Relaxed structures: Fm-3m MgSe(100) on F-43m ZnS(100)

2 cells of MgSe(100) on 2 of ZnS(100), with [010] along [001]; the film is strained by −1.5% and −1.5% in the plane and +1.1% along its normal. The learned potential PET-MAD placed the film on the substrate, for up to three pairs of terminations. DFT then relaxed up to 6 Å on each side of the interface, with the rest of the substrate held and the rest of the film rigid, and the same atoms of each slab alone.

The interface (14 Mg, 14 S, 14 Se and 14 Zn atoms), relaxed in r2SCAN+rVV10:
56
Lattice="3.7975 3.7975 0 -3.7975 3.7975 0 0 0 50.4" pbc="T T F"
Zn 1.893 1.901 7.41
S -0.215 1.901 7.61
S 0.205 5.699 7.606
Zn -0.002 0.001 8.997
Zn -0.002 3.801 8.997
S -1.901 3.815 10.349
S 1.896 3.783 10.347
Zn -1.898 1.899 11.687
Zn 1.899 1.901 11.708
S 0 1.899 13.031
S 0 5.696 13.031
Zn 0 0 14.373
Zn 0 3.797 14.373
S -1.899 3.798 15.716
S 1.899 3.797 15.716
Zn -1.899 1.899 17.058
Zn 1.899 1.899 17.058
S 0 1.899 18.401
S 0 5.696 18.401
Zn -3.796 3.798 19.747
Zn 0.002 3.798 19.731
S -1.885 3.797 21.08
S 1.888 3.797 21.08
Zn -1.896 1.898 22.427
Zn -1.896 5.695 22.427
S 0.003 1.713 23.769
S 0.003 5.881 23.768
Zn 0.004 3.797 24.465
Mg 0.003 1.712 26.434
Se -1.789 3.798 26.442
Se 1.796 3.798 26.442
Mg 0.003 5.884 26.432
Se 0.003 1.851 29.178
Mg -1.834 3.798 29.17
Mg 1.841 3.798 29.17
Se 0.004 5.746 29.177
Mg 0.003 1.9 31.927
Se -1.896 3.798 31.927
Se 1.901 3.798 31.927
Mg 0.003 5.697 31.927
Se 0.003 1.9 34.682
Mg -1.896 3.798 34.682
Mg 1.901 3.798 34.682
Se 0.003 5.697 34.682
Mg 0.003 1.9 37.436
Se -1.896 3.798 37.436
Se 1.901 3.798 37.436
Mg 0.003 5.697 37.436
Se 0.002 1.896 40.148
Se 0.002 5.694 40.148
Mg -1.895 3.798 40.261
Mg 1.902 3.798 40.261
Mg -0.001 1.898 42.794
Mg -0.001 5.695 42.794
Se -1.898 3.794 43.019
Se 1.899 3.794 43.019

The strained slab of Fm-3m MgSe(100) alone (14 Mg and 14 Se atoms), relaxed in r2SCAN+rVV10:
28
Lattice="3.7975 3.7975 0 -3.7975 3.7975 0 0 0 30.24" pbc="T T F"
Se -1.895 3.801 6.764
Se 1.902 3.8 6.764
Mg 0.003 1.902 7.009
Mg 0.003 5.699 7.009
Mg -1.895 3.801 9.541
Mg 1.902 3.801 9.541
Se 0.004 1.902 9.64
Se 0.003 5.699 9.64
Mg 0.004 1.903 12.365
Se -1.895 3.802 12.365
Se 1.903 3.802 12.365
Mg 0.004 5.7 12.365
Se 0.004 1.903 15.119
Mg -1.895 3.802 15.119
Mg 1.903 3.802 15.119
Se 0.004 5.7 15.119
Mg 0.004 1.903 17.874
Se -1.895 3.802 17.874
Se 1.903 3.802 17.874
Mg 0.004 5.7 17.874
Se 0.004 1.9 20.586
Se 0.003 5.697 20.586
Mg -1.894 3.801 20.699
Mg 1.903 3.801 20.699
Mg 0 1.901 23.232
Mg 0 5.699 23.232
Se -1.897 3.798 23.456
Se 1.9 3.798 23.456

The interface (14 Mg, 14 S, 14 Se and 14 Zn atoms), relaxed in r2SCAN+rVV10:
56
Lattice="3.7975 3.7975 0 -3.7975 3.7975 0 0 0 51.84" pbc="T T F"
S -0.004 1.899 6.701
Zn -0.004 0.452 8.31
Zn -0.002 3.349 8.309
S -1.901 3.801 9.572
S 1.893 3.801 9.574
Zn -1.876 5.699 10.927
Zn 1.87 5.699 10.928
S -0.003 1.899 12.254
S -0.003 5.697 12.283
Zn 0 0 13.609
Zn 0 3.797 13.609
S -1.899 3.798 14.952
S 1.899 3.797 14.952
Zn -1.899 1.899 16.295
Zn 1.899 1.899 16.295
S 0 1.899 17.637
S 0 5.696 17.637
Zn 0 0 18.98
Zn 0 3.797 18.98
S -1.899 3.808 20.331
S 1.898 3.784 20.316
Zn 1.897 5.678 21.64
Zn 1.897 1.92 21.693
S -0.026 1.853 23.021
S 0.022 5.649 23.021
Zn -3.385 3.701 24.313
Zn -0.419 3.701 24.314
S -1.903 4.214 25.821
Se -0.021 1.834 28.444
Se -0.003 5.633 28.446
Mg -1.911 3.725 28.556
Mg 1.886 3.725 28.718
Mg -0.017 1.833 31.213
Mg -0.009 5.631 31.214
Se -1.911 3.735 31.277
Se 1.886 3.729 31.318
Se -0.013 1.835 34.029
Mg -1.912 3.734 34.029
Mg 1.886 3.734 34.029
Se -0.013 5.633 34.029
Mg -0.013 1.835 36.783
Se -1.912 3.734 36.783
Se 1.886 3.734 36.783
Mg -0.013 5.633 36.783
Se -0.013 1.835 39.538
Mg -1.912 3.734 39.538
Mg 1.886 3.734 39.538
Se -0.013 5.633 39.538
Se -1.912 3.731 42.25
Se 1.886 3.731 42.25
Mg -0.013 1.835 42.363
Mg -0.012 5.633 42.363
Mg -1.915 3.732 44.896
Mg 1.882 3.732 44.896
Se -0.015 1.831 45.12
Se -0.015 5.629 45.12
